Relaxed surfaces of Ni2In (P63/mmc)

Miller indices refer to the conventional cell with roughly a = 4.2 Å, c = 5.2 Å. A slab's termination, or an adsorbate's site, needn't be the most stable one. Unless it was free, the lattice is the bulk crystal's, which may come from another functional.

A (0001) slab (12 In and 24 Ni atoms), relaxed in PBEsol with the first 14 atoms held:
36
Lattice="4.2471 0 0 0 7.3561 0 0 0 29.8324" pbc="T T F"
Ni 0 0 12.334
Ni 2.124 3.678 12.334
Ni 2.124 1.226 13.625
In 0 2.452 13.625
Ni 0 4.904 13.625
In 2.124 6.13 13.625
Ni 0 0 14.916
Ni 2.124 3.678 14.916
In 2.124 1.226 16.207
Ni 0 2.452 16.207
In 0 4.904 16.207
Ni 2.124 6.13 16.207
Ni 0 0 17.498
Ni 2.124 3.678 17.498
In 2.124 5.132 7.541
Ni 0 6.642 7.698
In 0 1.938 8.282
Ni 2.124 0.321 8.543
Ni 0 4.426 8.792
Ni 2.124 3.334 9.712
Ni 0 7.217 9.901
Ni 2.124 5.797 10.046
Ni 0 2.434 10.896
In 2.124 0.985 11.061
In 0 4.943 11.204
In 2.124 6.091 18.628
In 0 2.693 18.771
Ni 2.124 1.244 18.937
Ni 0 5.237 19.787
Ni 2.124 3.818 19.931
Ni 0 0.344 20.121
Ni 2.124 6.608 21.041
Ni 0 3.357 21.289
In 2.124 1.74 21.551
Ni 2.124 4.392 22.134
In 0 5.902 22.292

A (0001) slab (6 In and 12 Ni atoms), relaxed in PBEsol with the first 6 atoms held:
18
Lattice="4.2471 0 0 -2.1235 3.6781 0 0 0 28.5414" pbc="T T F"
Ni 0 0 12.334
Ni 2.124 1.226 13.625
In 0 2.452 13.625
Ni 0 0 14.916
In 2.124 1.226 16.207
Ni 0 2.452 16.207
Ni 0 0 7.573
In 0 2.452 7.952
Ni 2.124 1.226 8.664
Ni 0 0 9.841
Ni 0 2.452 10.617
In 2.124 1.226 11.166
Ni 0 0 17.551
In 0 2.452 18.633
Ni 2.124 1.226 19.117
Ni 0 0 20.175
Ni 0 2.452 21.058
In 2.124 1.226 21.686

A (10-11) slab (20 In and 40 Ni atoms), relaxed in PBEsol with the first 30 atoms held:
60
Lattice="6.6862 0 0 -2.6977 8.0544 0 0 0 29.3194" pbc="T T F"
In 1.643 0.55 11.414
In 0.294 4.577 11.414
Ni 5.983 2.004 11.664
Ni 4.634 6.031 11.664
In 3.637 3.458 11.913
In 2.288 7.485 11.913
Ni 3.637 1.218 12.912
Ni 2.288 5.245 12.912
Ni 1.291 2.672 13.162
Ni -0.058 6.699 13.162
Ni 0.294 0.098 13.411
Ni -1.055 4.126 13.411
In 5.631 1.886 14.41
In 4.282 5.913 14.41
Ni 3.285 3.34 14.66
Ni 1.936 7.367 14.66
In 2.288 0.766 14.909
In 0.939 4.793 14.909
Ni 0.939 2.554 15.908
Ni -0.41 6.581 15.908
Ni 5.279 4.008 16.158
Ni 3.93 8.035 16.158
Ni 4.282 1.434 16.407
Ni 2.933 5.461 16.407
In 2.933 3.222 17.406
In 1.584 7.249 17.406
Ni 1.936 0.649 17.656
Ni 0.587 4.676 17.656
In -0.41 2.102 17.905
In -1.759 6.129 17.905
In 0.205 6.996 7.037
Ni -2.456 7.812 7.503
Ni 4.518 0.612 8.172
Ni 2.471 6.315 8.178
In -0.086 2.187 8.32
In 3.123 3.272 8.365
Ni 2.069 0.726 8.815
Ni 0.708 4.703 8.817
In -1.672 5.967 9.085
Ni 0.812 7.016 9.776
Ni 3.457 7.99 9.777
Ni 5.207 3.569 9.867
Ni 3.964 1.389 10.319
Ni 1.563 2.776 10.296
Ni 2.64 5.31 10.293
Ni 3.955 1.263 19.001
Ni 2.581 5.396 19.026
Ni 3.658 7.93 19.024
Ni 1.765 2.716 19.542
Ni 4.409 3.691 19.543
Ni 0.014 7.138 19.453
In 0.207 4.74 20.234
Ni 5.85 1.926 20.505
Ni 4.513 6.004 20.502
In 1.319 0.465 20.999
In 2.099 7.435 20.955
Ni 3.401 2.041 21.148
Ni 2.75 4.391 21.141
Ni 0.991 2.895 21.816
In 5.016 3.711 22.282

A (10-10) slab (16 In and 32 Ni atoms), relaxed in PBEsol with the first 20 atoms held:
48
Lattice="5.1641 0 0 0 8.4941 0 0 0 29.0523" pbc="T T F"
Ni 1.291 2.124 12.074
In 3.873 2.124 12.074
Ni 1.291 6.371 12.074
In 3.873 6.371 12.074
Ni 0 0 13.3
Ni 2.582 0 13.3
Ni 0 4.247 13.3
Ni 2.582 4.247 13.3
In 1.291 2.124 14.526
Ni 3.873 2.124 14.526
In 1.291 6.371 14.526
Ni 3.873 6.371 14.526
Ni 1.291 0 15.752
In 3.873 0 15.752
Ni 1.291 4.247 15.752
In 3.873 4.247 15.752
Ni 0 2.124 16.978
Ni 2.582 2.124 16.978
Ni 0 6.371 16.978
Ni 2.582 6.371 16.978
In 1.291 6.371 7.475
Ni 3.873 6.371 7.745
In 3.873 0.397 8.118
In 3.873 3.85 8.118
Ni 1.291 0.336 8.369
Ni 1.291 3.911 8.369
Ni 0.033 2.124 9.663
Ni 2.549 2.124 9.663
Ni 2.606 6.371 9.781
Ni 5.14 6.371 9.781
Ni 3.873 4.255 10.664
Ni 3.873 8.486 10.664
In 1.291 4.254 10.827
In 1.291 8.487 10.827
In 1.291 4.429 18.243
In 1.291 8.313 18.243
Ni 3.873 5.107 18.63
Ni 3.873 7.634 18.63
In 3.873 2.124 19.098
Ni 1.291 2.124 19.283
Ni 1.291 6.371 20.028
Ni 2.588 0.177 20.518
Ni 5.158 0.177 20.518
Ni 2.588 4.07 20.518
Ni 5.158 4.07 20.518
In 3.873 6.371 20.928
Ni 3.873 2.124 21.538
In 1.291 2.124 21.868

A (11-23) slab (32 In and 64 Ni atoms), relaxed in PBEsol with the first 34 atoms held:
96
Lattice="8.9878 0 0 2.9672 13.424 0 0 0 25.0377" pbc="T T F"
In 7.199 1.885 10.847
Ni 6.196 4.123 10.847
In 4.189 8.597 10.847
Ni 3.186 10.835 10.847
Ni 4.451 1.996 11.182
Ni 10.428 8.708 11.182
In 1.702 2.107 11.516
Ni 8.683 6.582 11.516
In 7.68 8.819 11.516
Ni 5.673 13.294 11.516
Ni 5.934 6.693 11.85
Ni 11.912 13.405 11.85
Ni 6.196 0.092 12.185
In 4.189 4.566 12.185
Ni 3.186 6.804 12.185
In 10.167 11.278 12.185
Ni 1.44 4.677 12.519
Ni 7.418 11.389 12.519
Ni 8.683 2.551 12.853
In 7.68 4.788 12.853
Ni 5.673 9.263 12.853
In 4.669 11.5 12.853
Ni 5.934 2.662 13.187
Ni 2.924 9.374 13.187
In 4.189 0.535 13.522
Ni 3.186 2.772 13.522
In 10.167 7.247 13.522
Ni 9.163 9.484 13.522
Ni 1.44 0.646 13.856
Ni 7.418 7.358 13.856
In 7.68 0.757 14.19
Ni 5.673 5.232 14.19
In 4.669 7.469 14.19
Ni 2.662 11.944 14.19
In 3.641 2.857 7.132
Ni 1.686 0.915 7.483
In 7.007 1.115 7.618
Ni 4.252 0.298 7.714
In 4.796 7.381 7.844
In 6.777 10.994 7.873
Ni 11.541 12.605 7.861
Ni 2.996 5.37 8.06
Ni 9.102 12.15 8.055
In 0.974 3.488 8.23
Ni 9.652 6.094 8.18
Ni 5.299 4.585 8.433
In 10.765 10.177 8.633
Ni 7.398 3.43 8.746
Ni 4.434 9.921 8.691
Ni 2.471 7.74 8.887
Ni 5.254 2.274 9.009
Ni 6.61 8.746 9.176
Ni 9.151 1.278 9.336
In 7.257 6.093 9.325
Ni 9.024 8.076 9.339
Ni 2.91 1.378 9.386
In 4.495 12.51 9.393
Ni 3.453 3.718 9.784
Ni 8.535 10.524 9.873
Ni 4.409 6.027 10.05
Ni 10.485 12.688 9.984
In 7.781 12.99 10.133
In 1.781 5.794 10.334
Ni 8.824 3.998 10.635
Ni 5.961 10.725 10.594
Ni 2.897 5.341 14.444
Ni 9.022 12.069 14.402
In 7.078 10.272 14.703
In 1.077 3.077 14.905
Ni 4.449 10.04 14.988
Ni 7.361 3.378 15.054
Ni 9.311 5.542 15.165
Ni 5.405 12.348 15.254
In 4.363 3.556 15.645
Ni 2.981 1.264 15.652
Ni 5.728 1.364 15.702
Ni 8.823 7.99 15.699
In 10.589 9.973 15.713
Ni 2.248 7.32 15.862
Ni 0.637 0.368 16.029
Ni 6.388 8.326 16.151
Ni 4.424 6.146 16.346
Ni 10.448 12.636 16.292
In 7.081 5.889 16.405
Ni 3.559 11.482 16.604
In 7.884 12.579 16.808
Ni 8.195 9.972 16.857
Ni 8.744 3.917 16.982
Ni 5.862 10.696 16.978
Ni 6.305 3.462 17.176
In 2.081 5.072 17.165
In 4.063 8.685 17.194
Ni 1.639 2.344 17.324
In 7.872 1.528 17.42
Ni 4.205 1.727 17.555
In 5.217 13.21 17.905
